Relaxed structures from a DFT study of an adlayer of CH3O on Co/Si-terminated CoSi(100)

They can include metastable forms and reference structures, such as a clean host or a free molecule. Learned potentials proposed many of the starting structures, and made any amorphous part.

A slab (C8Co48H24O8Si48), relaxed in rev-vdW-DF2 with the first 48 atoms held:
136
Lattice="12.4992 0 0 -3.1248 9.3744 0 0 0 25" pbc="T T F"
Co 0 2.219 6
Co 6.25 2.219 6
Co 3.125 5.344 6
Co 9.374 5.344 6
Co 0 8.469 6
Co 6.25 8.469 6
Si 0.983 0 6.055
Si 7.232 0 6.055
Si 4.107 3.125 6.055
Si 10.357 3.125 6.055
Si 0.983 6.25 6.055
Si 7.232 6.25 6.055
Si 4.687 0.58 6.874
Si 10.937 0.58 6.874
Co 2.468 1.562 6.929
Co 8.718 1.562 6.929
Si 1.562 3.704 6.874
Si 7.812 3.704 6.874
Co -0.657 4.687 6.929
Co 5.593 4.687 6.929
Si -1.562 6.829 6.874
Si 4.687 6.829 6.874
Co 2.468 7.812 6.929
Co 8.718 7.812 6.929
Co 4.687 2.468 8.21
Co 10.937 2.468 8.21
Co 1.562 5.593 8.21
Co 7.812 5.593 8.21
Co -1.562 8.718 8.21
Co 4.687 8.718 8.21
Si 0.58 1.562 8.264
Si 6.829 1.562 8.264
Si 3.704 4.687 8.264
Si 9.954 4.687 8.264
Si 0.58 7.812 8.264
Si 6.829 7.812 8.264
Co 5.344 0 9.139
Co 11.594 0 9.139
Si 3.125 0.983 9.084
Si 9.374 0.983 9.084
Co 2.219 3.125 9.139
Co 8.469 3.125 9.139
Si 0 4.107 9.084
Si 6.25 4.107 9.084
Co -0.906 6.25 9.139
Co 5.344 6.25 9.139
Si 3.125 7.232 9.084
Si 9.374 7.232 9.084
Co 0.014 2.227 10.415
Co 6.262 2.22 10.419
Co 3.143 5.343 10.411
Co 9.371 5.342 10.43
Co 0.026 8.471 10.412
Co 6.269 8.473 10.41
Si 7.24 0.003 10.481
Si 4.117 3.114 10.517
Si 10.348 3.117 10.49
Si 0.987 6.232 10.482
Si 7.225 6.224 10.504
Si -2.139 9.367 10.472
Si 4.725 0.559 11.303
Si 10.943 0.558 11.311
Co 2.49 1.531 11.345
Co 8.754 1.532 11.308
Si 1.594 3.696 11.309
Co -0.627 4.633 11.343
Co 5.599 4.663 11.319
Si -1.547 6.8 11.3
Si 4.711 6.81 11.299
Co 2.49 7.765 11.321
Co 8.733 7.761 11.339
Si 7.755 3.665 11.389
Co -1.532 8.738 12.546
Co 4.69 2.417 12.641
Co 10.963 2.47 12.585
Co 1.607 5.62 12.589
Co 7.832 5.606 12.637
Co 4.716 8.739 12.56
Si 0.563 1.577 12.72
Si 9.954 4.658 12.738
Si 0.559 7.787 12.735
Si 6.893 1.502 12.768
Si 3.729 4.685 12.775
Si 6.822 7.873 12.757
Co 8.537 3.007 13.422
Co 2.203 3.097 13.425
Co -0.908 6.194 13.387
Co 5.349 6.258 13.409
Co 2.205 9.302 13.407
Co 8.523 9.34 13.392
Si 3.219 0.84 13.532
Si 3.254 7.144 13.52
Si 0.13 4.028 13.565
Si 9.506 7.119 13.553
Si 9.542 0.931 13.73
Si 6.703 4.511 14.311
O 5.507 3.261 14.49
O 2.583 1.608 14.961
O 2.676 7.944 14.977
O 9.058 8.051 14.956
O -0.58 4.498 15.066
O 7.893 3.653 15.261
O 9.414 0.826 15.417
O 6.02 5.698 15.38
H 0.642 1.058 15.53
H 5.539 1.446 15.493
H 0.809 7.116 15.457
C 5.369 2.515 15.713
H 9.448 4.997 15.689
H 5.109 8.507 15.74
C 1.675 1.058 15.923
C 1.724 7.505 15.944
H 7.389 7.293 15.971
H 4.344 2.635 16.084
H 4.193 4.947 16.077
H 1.954 0.019 16.158
C 8.421 0.135 16.159
H 7.468 0.688 16.153
C 8.858 4.196 16.165
H 1.203 4.489 16.177
C 8.341 7.803 16.169
C 0.107 4.441 16.314
H 9.537 3.378 16.448
C 5.06 5.533 16.426
H 6.104 2.852 16.456
H 2.167 6.71 16.566
H 1.463 8.368 16.576
H 8.151 8.777 16.642
H 4.716 6.535 16.726
H 1.73 1.68 16.829
H -0.148 3.498 16.826
H 8.967 7.181 16.832
H -0.22 5.288 16.938
H 8.34 4.592 17.055
H 8.774 0.041 17.2
H 5.519 5.031 17.294

A slab (C8Co48H24O8Si48), relaxed in rev-vdW-DF2 with the first 48 atoms held:
136
Lattice="12.4992 0 0 -3.1248 9.3744 0 0 0 25" pbc="T T F"
Co 0 2.219 6
Co 6.25 2.219 6
Co 3.125 5.344 6
Co 9.374 5.344 6
Co 0 8.469 6
Co 6.25 8.469 6
Si 0.983 0 6.055
Si 7.232 0 6.055
Si 4.107 3.125 6.055
Si 10.357 3.125 6.055
Si 0.983 6.25 6.055
Si 7.232 6.25 6.055
Si 4.687 0.58 6.874
Si 10.937 0.58 6.874
Co 2.468 1.562 6.929
Co 8.718 1.562 6.929
Si 1.562 3.704 6.874
Si 7.812 3.704 6.874
Co -0.657 4.687 6.929
Co 5.593 4.687 6.929
Si -1.562 6.829 6.874
Si 4.687 6.829 6.874
Co 2.468 7.812 6.929
Co 8.718 7.812 6.929
Co 4.687 2.468 8.21
Co 10.937 2.468 8.21
Co 1.562 5.593 8.21
Co 7.812 5.593 8.21
Co -1.562 8.718 8.21
Co 4.687 8.718 8.21
Si 0.58 1.562 8.264
Si 6.829 1.562 8.264
Si 3.704 4.687 8.264
Si 9.954 4.687 8.264
Si 0.58 7.812 8.264
Si 6.829 7.812 8.264
Co 5.344 0 9.139
Co 11.594 0 9.139
Si 3.125 0.983 9.084
Si 9.374 0.983 9.084
Co 2.219 3.125 9.139
Co 8.469 3.125 9.139
Si 0 4.107 9.084
Si 6.25 4.107 9.084
Co -0.906 6.25 9.139
Co 5.344 6.25 9.139
Si 3.125 7.232 9.084
Si 9.374 7.232 9.084
Co 0.015 2.225 10.42
Co 6.259 2.216 10.415
Co 3.141 5.343 10.409
Co 9.379 5.347 10.423
Co 0.021 8.472 10.418
Co 6.27 8.475 10.407
Si 7.239 0.003 10.478
Si 4.115 3.111 10.518
Si 10.351 3.117 10.49
Si 0.987 6.233 10.484
Si 7.226 6.228 10.49
Si -2.139 9.364 10.487
Si 4.723 0.56 11.306
Si 10.946 0.559 11.319
Co 8.761 1.529 11.304
Si 1.594 3.695 11.31
Co -0.629 4.64 11.346
Co 5.592 4.661 11.311
Si -1.542 6.806 11.308
Si 4.71 6.808 11.296
Co 2.488 7.766 11.321
Co 8.737 7.757 11.345
Co 2.491 1.531 11.354
Si 7.753 3.655 11.379
Co 4.703 2.422 12.644
Co 10.97 2.478 12.59
Co 1.608 5.622 12.593
Co 7.824 5.582 12.592
Co -1.53 8.743 12.584
Co 4.71 8.737 12.551
Si 0.562 1.562 12.737
Si 9.947 4.67 12.731
Si 0.563 7.781 12.741
Si 6.811 7.874 12.74
Si 6.9 1.506 12.757
Si 3.735 4.688 12.778
Co 8.549 3.009 13.411
Co 2.203 3.111 13.433
Co -0.916 6.202 13.416
Co 5.361 6.252 13.402
Co 2.207 9.306 13.406
Co 8.511 9.321 13.392
Si 3.229 0.851 13.539
Si 3.265 7.147 13.522
Si 9.493 7.112 13.545
Si 0.129 4.026 13.553
Si 9.543 0.939 13.74
Si 6.724 4.519 14.308
O 5.529 3.274 14.527
O 2.624 1.712 14.95
O -0.61 4.585 15.02
O 8.722 7.743 14.971
O 2.699 7.962 14.979
O 7.926 3.666 15.238
O 9.366 0.848 15.418
O 6.08 5.73 15.371
H 0.741 1.004 15.521
H 6.163 1.542 15.527
H 0.824 7.17 15.475
C 5.563 2.45 15.712
H 9.51 4.955 15.705
H 4.53 2.172 15.947
H 6.284 8.18 15.865
C 1.729 1.247 15.957
C 1.753 7.533 15.955
H 4.685 8.969 16.027
H 4.318 4.877 16.123
C 8.882 4.175 16.166
H 1.126 4.61 16.198
C 5.771 9.108 16.168
C 0.027 4.572 16.295
H -2.117 7.739 16.252
C 9.28 7.808 16.282
H 2.144 0.347 16.436
C 5.128 5.562 16.425
H 9.521 3.333 16.469
H 6.012 2.999 16.551
H 4.7 6.55 16.65
H 2.185 6.723 16.564
H 1.519 8.396 16.599
H 1.614 2.045 16.705
H 8.981 8.759 16.747
H -0.258 3.65 16.83
H -0.319 5.443 16.873
H 8.879 6.976 16.883
H 8.354 4.588 17.043
H 5.976 9.308 17.232
H 5.625 5.168 17.328

A slab (C8Co48H24O8Si48), relaxed in rev-vdW-DF2 with the first 48 atoms held:
136
Lattice="12.4992 0 0 -3.1248 9.3744 0 0 0 25" pbc="T T F"
Co 0 2.219 6
Co 6.25 2.219 6
Co 3.125 5.344 6
Co 9.374 5.344 6
Co 0 8.469 6
Co 6.25 8.469 6
Si 0.983 0 6.055
Si 7.232 0 6.055
Si 4.107 3.125 6.055
Si 10.357 3.125 6.055
Si 0.983 6.25 6.055
Si 7.232 6.25 6.055
Si 4.687 0.58 6.874
Si 10.937 0.58 6.874
Co 2.468 1.562 6.929
Co 8.718 1.562 6.929
Si 1.562 3.704 6.874
Si 7.812 3.704 6.874
Co -0.657 4.687 6.929
Co 5.593 4.687 6.929
Si -1.562 6.829 6.874
Si 4.687 6.829 6.874
Co 2.468 7.812 6.929
Co 8.718 7.812 6.929
Co 4.687 2.468 8.21
Co 10.937 2.468 8.21
Co 1.562 5.593 8.21
Co 7.812 5.593 8.21
Co -1.562 8.718 8.21
Co 4.687 8.718 8.21
Si 0.58 1.562 8.264
Si 6.829 1.562 8.264
Si 3.704 4.687 8.264
Si 9.954 4.687 8.264
Si 0.58 7.812 8.264
Si 6.829 7.812 8.264
Co 5.344 0 9.139
Co 11.594 0 9.139
Si 3.125 0.983 9.084
Si 9.374 0.983 9.084
Co 2.219 3.125 9.139
Co 8.469 3.125 9.139
Si 0 4.107 9.084
Si 6.25 4.107 9.084
Co -0.906 6.25 9.139
Co 5.344 6.25 9.139
Si 3.125 7.232 9.084
Si 9.374 7.232 9.084
Co 0.015 2.225 10.42
Co 6.259 2.217 10.415
Co 3.14 5.343 10.409
Co 9.379 5.347 10.423
Co 0.021 8.472 10.418
Co 6.27 8.475 10.407
Si 7.239 0.003 10.478
Si 4.115 3.111 10.518
Si 10.351 3.117 10.49
Si 0.987 6.233 10.485
Si 7.226 6.228 10.489
Si -2.139 9.364 10.486
Si 4.722 0.56 11.305
Si 10.946 0.559 11.318
Co 8.761 1.53 11.304
Si 1.594 3.696 11.31
Co -0.629 4.64 11.346
Co 5.592 4.661 11.311
Si -1.541 6.806 11.308
Si 4.709 6.809 11.295
Co 2.488 7.766 11.321
Co 8.737 7.757 11.345
Co 2.491 1.531 11.354
Si 7.752 3.656 11.379
Co 4.702 2.423 12.644
Co 10.969 2.479 12.59
Co 1.608 5.622 12.593
Co 7.825 5.583 12.592
Co -1.531 8.742 12.583
Co 4.711 8.738 12.551
Si 0.562 1.562 12.735
Si 9.947 4.669 12.73
Si 0.563 7.782 12.742
Si 6.811 7.874 12.737
Si 6.9 1.506 12.758
Si 3.735 4.688 12.779
Co 8.548 3.009 13.412
Co 2.203 3.11 13.433
Co -0.917 6.202 13.418
Co 5.361 6.252 13.401
Co 2.208 9.306 13.406
Co 8.51 9.322 13.392
Si 3.229 0.85 13.539
Si 3.265 7.147 13.521
Si 9.494 7.113 13.546
Si 0.129 4.025 13.552
Si 9.542 0.939 13.738
Si 6.725 4.521 14.309
O 5.529 3.277 14.526
O 2.622 1.707 14.95
O -0.608 4.586 15.019
O 8.714 7.75 14.964
O 2.7 7.965 14.977
O 7.926 3.666 15.239
O 9.368 0.846 15.417
O 6.082 5.732 15.372
H 0.738 0.995 15.512
H 6.144 1.54 15.529
H 0.824 7.178 15.476
C 5.557 2.457 15.714
H 9.51 4.958 15.699
H 6.27 8.177 15.861
C 1.724 1.237 15.953
H 4.521 2.193 15.953
C 1.752 7.543 15.955
H 4.677 8.978 16.022
H 4.317 4.883 16.122
C 8.885 4.177 16.163
H 1.135 4.621 16.186
C 5.763 9.109 16.164
C 0.036 4.578 16.29
H -2.153 7.726 16.279
C 9.245 7.811 16.285
H 2.138 0.334 16.43
C 5.13 5.566 16.425
H 6.016 3.001 16.55
H 9.528 3.336 16.462
H 2.183 6.736 16.57
H 1.518 8.41 16.593
H 1.606 2.032 16.704
H 4.703 6.554 16.65
H 8.951 8.768 16.742
H -0.241 3.656 16.829
H -0.31 5.449 16.869
H 8.819 6.987 16.88
H 8.36 4.588 17.042
H 5.969 9.305 17.23
H 5.625 5.17 17.328

A slab (C8Co48H24O8Si48), relaxed in rev-vdW-DF2 with the first 48 atoms held:
136
Lattice="12.4992 0 0 -3.1248 9.3744 0 0 0 25" pbc="T T F"
Co 0 2.219 6
Co 6.25 2.219 6
Co 3.125 5.344 6
Co 9.374 5.344 6
Co 0 8.469 6
Co 6.25 8.469 6
Si 0.983 0 6.055
Si 7.232 0 6.055
Si 4.107 3.125 6.055
Si 10.357 3.125 6.055
Si 0.983 6.25 6.055
Si 7.232 6.25 6.055
Si 4.687 0.58 6.874
Si 10.937 0.58 6.874
Co 2.468 1.562 6.929
Co 8.718 1.562 6.929
Si 1.562 3.704 6.874
Si 7.812 3.704 6.874
Co -0.657 4.687 6.929
Co 5.593 4.687 6.929
Si -1.562 6.829 6.874
Si 4.687 6.829 6.874
Co 2.468 7.812 6.929
Co 8.718 7.812 6.929
Co 4.687 2.468 8.21
Co 10.937 2.468 8.21
Co 1.562 5.593 8.21
Co 7.812 5.593 8.21
Co -1.562 8.718 8.21
Co 4.687 8.718 8.21
Si 0.58 1.562 8.264
Si 6.829 1.562 8.264
Si 3.704 4.687 8.264
Si 9.954 4.687 8.264
Si 0.58 7.812 8.264
Si 6.829 7.812 8.264
Co 5.344 0 9.139
Co 11.594 0 9.139
Si 3.125 0.983 9.084
Si 9.374 0.983 9.084
Co 2.219 3.125 9.139
Co 8.469 3.125 9.139
Si 0 4.107 9.084
Si 6.25 4.107 9.084
Co -0.906 6.25 9.139
Co 5.344 6.25 9.139
Si 3.125 7.232 9.084
Si 9.374 7.232 9.084
Co 0.014 2.228 10.414
Co 6.261 2.22 10.419
Co 3.143 5.343 10.41
Co 9.371 5.341 10.43
Co 0.026 8.472 10.412
Co 6.267 8.474 10.41
Si 7.239 0.002 10.482
Si 4.117 3.113 10.518
Si 10.348 3.117 10.49
Si 0.987 6.232 10.483
Si 7.225 6.225 10.504
Si -2.14 9.368 10.473
Si 4.724 0.559 11.305
Si 10.941 0.558 11.311
Co 2.491 1.531 11.346
Co 8.753 1.532 11.306
Si 1.594 3.695 11.309
Co -0.626 4.633 11.344
Co 5.599 4.662 11.319
Si -1.548 6.8 11.3
Si 4.711 6.811 11.297
Co 2.49 7.764 11.321
Co 8.732 7.761 11.338
Si 7.755 3.664 11.389
Co -1.534 8.738 12.547
Co 4.69 2.418 12.645
Co 10.962 2.469 12.585
Co 1.606 5.619 12.589
Co 7.833 5.604 12.634
Co 4.715 8.741 12.563
Si 0.563 1.578 12.718
Si 9.953 4.656 12.737
Si 0.558 7.786 12.736
Si 6.894 1.502 12.768
Si 3.729 4.685 12.775
Si 6.821 7.877 12.755
Co 8.538 3.001 13.423
Co 2.203 3.097 13.426
Co -0.911 6.194 13.388
Co 5.352 6.258 13.403
Co 2.204 9.3 13.405
Co 8.522 9.341 13.39
Si 3.219 0.84 13.534
Si 3.257 7.143 13.519
Si 0.13 4.029 13.565
Si 9.502 7.122 13.554
Si 9.548 0.929 13.75
Si 6.708 4.512 14.308
O 5.51 3.268 14.491
O 2.578 1.606 14.963
O 2.677 7.93 14.983
O 9.049 8.057 14.956
O -0.579 4.49 15.069
O 7.898 3.655 15.264
O 9.438 0.824 15.435
O 6.026 5.707 15.366
H 0.633 1.06 15.524
H 5.646 1.468 15.524
H 0.807 7.105 15.453
C 5.384 2.524 15.718
H 9.436 5.024 15.676
H 4.423 9.319 15.669
C 1.665 1.057 15.92
H 7.31 7.392 15.917
C 1.723 7.485 15.945
H 4.339 2.573 16.047
H 4.205 4.96 16.084
C 8.292 7.827 16.149
H 1.939 0.016 16.154
C 8.868 4.209 16.156
H 1.201 4.468 16.183
C 8.359 0.404 16.255
C 0.105 4.424 16.317
H 9.569 3.404 16.421
C 5.059 5.578 16.41
H 6.058 2.926 16.485
H 2.161 6.682 16.56
H 1.464 8.343 16.585
H 8.159 8.798 16.646
H 4.698 6.589 16.654
H 7.957 1.268 16.812
H 1.718 1.677 16.828
H -0.155 3.479 16.823
H 8.856 7.143 16.805
H -0.219 5.269 16.945
H 5.607 9.035 16.983
H 8.358 4.588 17.057
H 5.518 5.126 17.305

A slab (C9Co48H27O9Si48), relaxed in rev-vdW-DF2 with the first 48 atoms held:
141
Lattice="12.4992 0 0 -3.1248 9.3744 0 0 0 25" pbc="T T F"
Co 0 2.219 6
Co 6.25 2.219 6
Co 3.125 5.344 6
Co 9.374 5.344 6
Co 0 8.469 6
Co 6.25 8.469 6
Si 0.983 0 6.055
Si 7.232 0 6.055
Si 4.107 3.125 6.055
Si 10.357 3.125 6.055
Si 0.983 6.25 6.055
Si 7.232 6.25 6.055
Si 4.687 0.58 6.874
Si 10.937 0.58 6.874
Co 2.468 1.562 6.929
Co 8.718 1.562 6.929
Si 1.562 3.704 6.874
Si 7.812 3.704 6.874
Co -0.657 4.687 6.929
Co 5.593 4.687 6.929
Si -1.562 6.829 6.874
Si 4.687 6.829 6.874
Co 2.468 7.812 6.929
Co 8.718 7.812 6.929
Co 4.687 2.468 8.21
Co 10.937 2.468 8.21
Co 1.562 5.593 8.21
Co 7.812 5.593 8.21
Co -1.562 8.718 8.21
Co 4.687 8.718 8.21
Si 0.58 1.562 8.264
Si 6.829 1.562 8.264
Si 3.704 4.687 8.264
Si 9.954 4.687 8.264
Si 0.58 7.812 8.264
Si 6.829 7.812 8.264
Co 5.344 0 9.139
Co 11.594 0 9.139
Si 3.125 0.983 9.084
Si 9.374 0.983 9.084
Co 2.219 3.125 9.139
Co 8.469 3.125 9.139
Si 0 4.107 9.084
Si 6.25 4.107 9.084
Co -0.906 6.25 9.139
Co 5.344 6.25 9.139
Si 3.125 7.232 9.084
Si 9.374 7.232 9.084
Co -0.004 2.218 10.422
Co 6.264 2.22 10.421
Co 3.134 5.336 10.409
Co 9.367 5.332 10.428
Co 0.03 8.472 10.406
Co 6.273 8.48 10.408
Si 7.243 0.007 10.473
Si 4.108 3.118 10.513
Si 10.351 3.116 10.529
Si 0.982 6.224 10.477
Si 7.226 6.223 10.498
Si -2.136 9.368 10.468
Si 4.728 0.563 11.293
Si 10.959 0.556 11.304
Co 2.498 1.535 11.349
Co 8.757 1.545 11.341
Co -0.636 4.643 11.344
Co 5.603 4.66 11.316
Si -1.548 6.789 11.298
Si 4.706 6.805 11.287
Co 2.49 7.761 11.31
Co 8.738 7.75 11.316
Si 1.535 3.676 11.352
Si 7.758 3.684 11.372
Co -1.53 8.718 12.532
Co 4.712 8.73 12.539
Co 4.667 2.429 12.637
Co 1.621 5.622 12.576
Co 7.83 5.619 12.641
Si 0.585 1.542 12.687
Co 10.888 2.391 12.69
Si 9.966 4.677 12.743
Si 0.57 7.794 12.73
Si 6.821 7.843 12.743
Si 6.87 1.507 12.764
Si 3.722 4.681 12.751
Co 8.479 3.027 13.408
Co -0.902 6.203 13.406
Co 5.335 6.247 13.397
Co 2.223 9.301 13.378
Co 8.51 9.299 13.359
Si 3.235 0.829 13.509
Co 2.165 3.127 13.474
Si 3.25 7.145 13.512
Si 9.508 7.137 13.558
Si 9.455 0.825 13.677
Si 0.328 4.358 14.052
Si 6.624 4.503 14.276
O 5.436 3.251 14.487
O -0.898 3.232 14.595
O 2.618 1.531 14.955
O 2.758 7.979 14.96
O 9.083 8.07 14.988
O 7.811 3.66 15.245
O 0.044 5.566 15.285
O 9.284 0.835 15.366
H -0.191 1.419 15.356
O 5.973 5.692 15.374
H 5.347 1.45 15.497
C -0.591 2.382 15.713
C 5.292 2.529 15.722
H 9.314 5.051 15.653
H 7.287 0.585 15.911
H 7.358 7.268 15.875
H 0.908 7.707 15.871
H 5.148 8.479 15.934
H 1.534 0.06 15.975
H 4.114 5.002 16.048
C 8.289 0.187 16.137
C 1.98 7.659 16.107
C 8.272 7.816 16.142
C 2.282 0.848 16.164
H 4.307 2.751 16.152
C 8.704 4.282 16.159
H 10.979 2.186 16.262
H 6.097 2.796 16.419
H 0.155 2.864 16.365
C 5.011 5.532 16.415
H 2.218 6.644 16.463
H 3.19 0.393 16.593
H 9.362 3.5 16.562
C -0.532 5.512 16.582
H 8.004 8.787 16.582
H -1.31 4.741 16.658
H -0.979 6.494 16.808
H 4.716 6.534 16.76
H 1.883 1.579 16.881
H 8.858 7.229 16.87
H 2.228 8.393 16.893
H 8.133 4.752 16.978
H 8.517 0.36 17.203
H 5.445 4.972 17.261
H 0.255 5.298 17.328

A slab (C9Co48H27O9Si48), relaxed in rev-vdW-DF2 with the first 48 atoms held:
141
Lattice="12.4992 0 0 -3.1248 9.3744 0 0 0 25" pbc="T T F"
Co 0 2.219 6
Co 6.25 2.219 6
Co 3.125 5.344 6
Co 9.374 5.344 6
Co 0 8.469 6
Co 6.25 8.469 6
Si 0.983 0 6.055
Si 7.232 0 6.055
Si 4.107 3.125 6.055
Si 10.357 3.125 6.055
Si 0.983 6.25 6.055
Si 7.232 6.25 6.055
Si 4.687 0.58 6.874
Si 10.937 0.58 6.874
Co 2.468 1.562 6.929
Co 8.718 1.562 6.929
Si 1.562 3.704 6.874
Si 7.812 3.704 6.874
Co -0.657 4.687 6.929
Co 5.593 4.687 6.929
Si -1.562 6.829 6.874
Si 4.687 6.829 6.874
Co 2.468 7.812 6.929
Co 8.718 7.812 6.929
Co 4.687 2.468 8.21
Co 10.937 2.468 8.21
Co 1.562 5.593 8.21
Co 7.812 5.593 8.21
Co -1.562 8.718 8.21
Co 4.687 8.718 8.21
Si 0.58 1.562 8.264
Si 6.829 1.562 8.264
Si 3.704 4.687 8.264
Si 9.954 4.687 8.264
Si 0.58 7.812 8.264
Si 6.829 7.812 8.264
Co 5.344 0 9.139
Co 11.594 0 9.139
Si 3.125 0.983 9.084
Si 9.374 0.983 9.084
Co 2.219 3.125 9.139
Co 8.469 3.125 9.139
Si 0 4.107 9.084
Si 6.25 4.107 9.084
Co -0.906 6.25 9.139
Co 5.344 6.25 9.139
Si 3.125 7.232 9.084
Si 9.374 7.232 9.084
Co 0.015 2.222 10.417
Co 6.262 2.217 10.426
Co 3.134 5.336 10.413
Co 9.367 5.342 10.422
Co 0.024 8.475 10.401
Co 6.269 8.485 10.408
Si 7.24 0.012 10.484
Si 4.115 3.103 10.524
Si 10.358 3.108 10.515
Si 0.982 6.223 10.488
Si 7.218 6.222 10.499
Si -2.141 9.369 10.464
Si 4.72 0.559 11.312
Si 10.95 0.585 11.329
Co 2.512 1.524 11.311
Co 8.782 1.541 11.327
Si 1.567 3.68 11.322
Co -0.64 4.646 11.33
Co 5.583 4.655 11.316
Si -1.552 6.801 11.282
Si 4.703 6.806 11.292
Co 2.483 7.753 11.318
Co 8.716 7.758 11.342
Si 7.75 3.655 11.395
Co -1.547 8.716 12.527
Co 4.71 8.73 12.546
Co 1.573 5.582 12.594
Co 7.822 5.577 12.617
Si 0.614 1.502 12.722
Co 4.684 2.395 12.681
Co 11.049 2.537 12.682
Si 9.952 4.679 12.722
Si 0.561 7.822 12.716
Si 6.805 7.875 12.734
Si 6.916 1.505 12.783
Si 3.721 4.675 12.773
Co 2.267 2.99 13.38
Co 8.552 3.022 13.447
Co -0.928 6.271 13.411
Co 5.351 6.253 13.393
Co 2.241 9.294 13.38
Co 8.495 9.334 13.387
Si 3.244 7.125 13.52
Si 9.476 7.122 13.54
Si 3.2 0.795 13.666
Si 9.571 0.981 13.761
Si 0.125 4.017 13.752
Si 6.731 4.529 14.342
O 5.483 3.318 14.483
O 8.848 7.899 14.937
O 1.091 3.138 15.002
O -0.544 5.097 14.977
O 2.693 7.935 14.974
O 2.948 0.716 15.346
O 7.976 3.797 15.301
O 9.379 0.83 15.44
O 6.031 5.741 15.381
H 0.863 7.053 15.51
H 5.982 1.618 15.596
H 0.895 0.593 15.706
C 5.366 2.532 15.68
H 10.011 4.841 15.658
H 5.717 8.211 15.721
H 4.322 2.229 15.793
H 2.076 4.753 15.898
H -1.317 8.437 15.873
H 7.534 0.012 15.992
C 1.851 0.152 16.04
C -1.455 4.717 16.008
C 1.739 7.545 15.967
H 4.252 4.912 16.104
C 5.493 9.217 16.114
C 1.672 3.759 16.15
H 11.209 3.663 16.285
C 8.564 7.608 16.3
C 5.046 5.609 16.408
H 7.752 6.869 16.372
H 2.481 3.108 16.512
H 1.415 8.453 16.494
H 5.677 3.111 16.557
H 4.602 6.6 16.583
C 8.146 3.376 16.662
H 2.217 6.849 16.677
H 9.469 7.222 16.8
H 8.255 8.545 16.786
H 7.649 2.42 16.858
H 9.216 3.236 16.851
H 0.913 3.866 16.943
H -1.274 5.365 16.883
H 1.988 0.353 17.116
H 5.75 9.254 17.187
H 7.75 4.156 17.334
H 5.513 5.254 17.343

A slab (C9Co48H27O9Si48), relaxed in rev-vdW-DF2 with the first 48 atoms held:
141
Lattice="12.4992 0 0 -3.1248 9.3744 0 0 0 25" pbc="T T F"
Co 0 2.219 6
Co 6.25 2.219 6
Co 3.125 5.344 6
Co 9.374 5.344 6
Co 0 8.469 6
Co 6.25 8.469 6
Si 0.983 0 6.055
Si 7.232 0 6.055
Si 4.107 3.125 6.055
Si 10.357 3.125 6.055
Si 0.983 6.25 6.055
Si 7.232 6.25 6.055
Si 4.687 0.58 6.874
Si 10.937 0.58 6.874
Co 2.468 1.562 6.929
Co 8.718 1.562 6.929
Si 1.562 3.704 6.874
Si 7.812 3.704 6.874
Co -0.657 4.687 6.929
Co 5.593 4.687 6.929
Si -1.562 6.829 6.874
Si 4.687 6.829 6.874
Co 2.468 7.812 6.929
Co 8.718 7.812 6.929
Co 4.687 2.468 8.21
Co 10.937 2.468 8.21
Co 1.562 5.593 8.21
Co 7.812 5.593 8.21
Co -1.562 8.718 8.21
Co 4.687 8.718 8.21
Si 0.58 1.562 8.264
Si 6.829 1.562 8.264
Si 3.704 4.687 8.264
Si 9.954 4.687 8.264
Si 0.58 7.812 8.264
Si 6.829 7.812 8.264
Co 5.344 0 9.139
Co 11.594 0 9.139
Si 3.125 0.983 9.084
Si 9.374 0.983 9.084
Co 2.219 3.125 9.139
Co 8.469 3.125 9.139
Si 0 4.107 9.084
Si 6.25 4.107 9.084
Co -0.906 6.25 9.139
Co 5.344 6.25 9.139
Si 3.125 7.232 9.084
Si 9.374 7.232 9.084
Co 0.033 2.227 10.413
Co 6.249 2.221 10.423
Co 3.119 5.336 10.426
Co 9.388 5.349 10.418
Co 0.022 8.483 10.415
Co 6.273 8.462 10.396
Si 0.995 0.012 10.481
Si 4.103 3.111 10.535
Si 10.364 3.135 10.468
Si 0.976 6.222 10.51
Si 7.235 6.212 10.495
Si 4.105 9.368 10.465
Si 10.96 0.546 11.277
Si 4.716 0.557 11.317
Co 8.73 1.538 11.282
Co 5.613 4.646 11.315
Co -0.642 4.667 11.298
Si -1.54 6.802 11.315
Si 4.705 6.794 11.284
Co 2.485 7.746 11.329
Co 8.729 7.768 11.34
Co 2.514 1.551 11.364
Si 1.517 3.696 11.394
Si 7.782 3.661 11.376
Co 10.973 2.404 12.508
Co -1.56 8.738 12.547
Co 4.724 8.727 12.529
Co 7.882 5.57 12.618
Co 4.69 2.4 12.692
Si 3.748 4.692 12.741
Co 1.595 5.622 12.665
Si 6.832 7.819 12.709
Si 6.889 1.514 12.754
Si 0.622 1.574 12.775
Si 10.047 4.628 12.776
Si 0.557 7.856 12.75
Si 9.457 0.901 13.445
Co 2.286 3.076 13.432
Co 5.38 6.24 13.378
Co -0.905 6.251 13.447
Co 2.25 9.302 13.379
Co 8.447 9.367 13.429
Co 8.559 2.981 13.451
Si 3.279 7.129 13.545
Si 9.48 7.108 13.531
Si 3.195 0.857 13.692
Si 6.733 4.498 14.279
O 5.511 3.288 14.52
Si 0.595 4.608 14.521
O 8.959 8.068 14.919
O -0.593 3.476 14.99
O 2.936 8.053 14.98
O 7.91 3.633 15.258
O 6.146 5.735 15.33
O 2.812 0.868 15.356
O 1.98 4.058 15.4
O -0.091 5.936 15.421
H 11.31 1.588 15.52
H 6.153 1.582 15.558
H 9.422 5.024 15.631
H -0.919 8.261 15.573
H 0.555 1.889 15.728
C 5.521 2.474 15.712
C -0.443 2.343 15.823
H 7.057 7.829 15.755
H 4.491 2.157 15.906
H 1.206 7.535 16.013
C 8.85 4.231 16.142
C 8.11 7.902 16.059
C -0.865 9.2 16.142
H 4.357 5.084 16.17
C 2.248 7.801 16.205
C 5.258 5.656 16.44
H 1.237 0.089 16.46
H 9.549 3.452 16.473
H 5.917 3.046 16.563
H 8.392 6.992 16.611
C -0.73 5.844 16.694
H -1.581 6.541 16.724
H 4.97 6.683 16.711
H 2.736 6.975 16.748
H 8.254 8.782 16.706
C 2.092 3.712 16.788
H 2.305 8.718 16.813
H -0.621 2.605 16.885
H 2.433 2.671 16.876
H -1.096 4.825 16.885
H 8.321 4.656 17.013
H -0.243 9.056 17.043
H 1.134 3.829 17.315
H 2.829 4.378 17.264
H 5.755 5.18 17.304
H -0.011 6.129 17.482
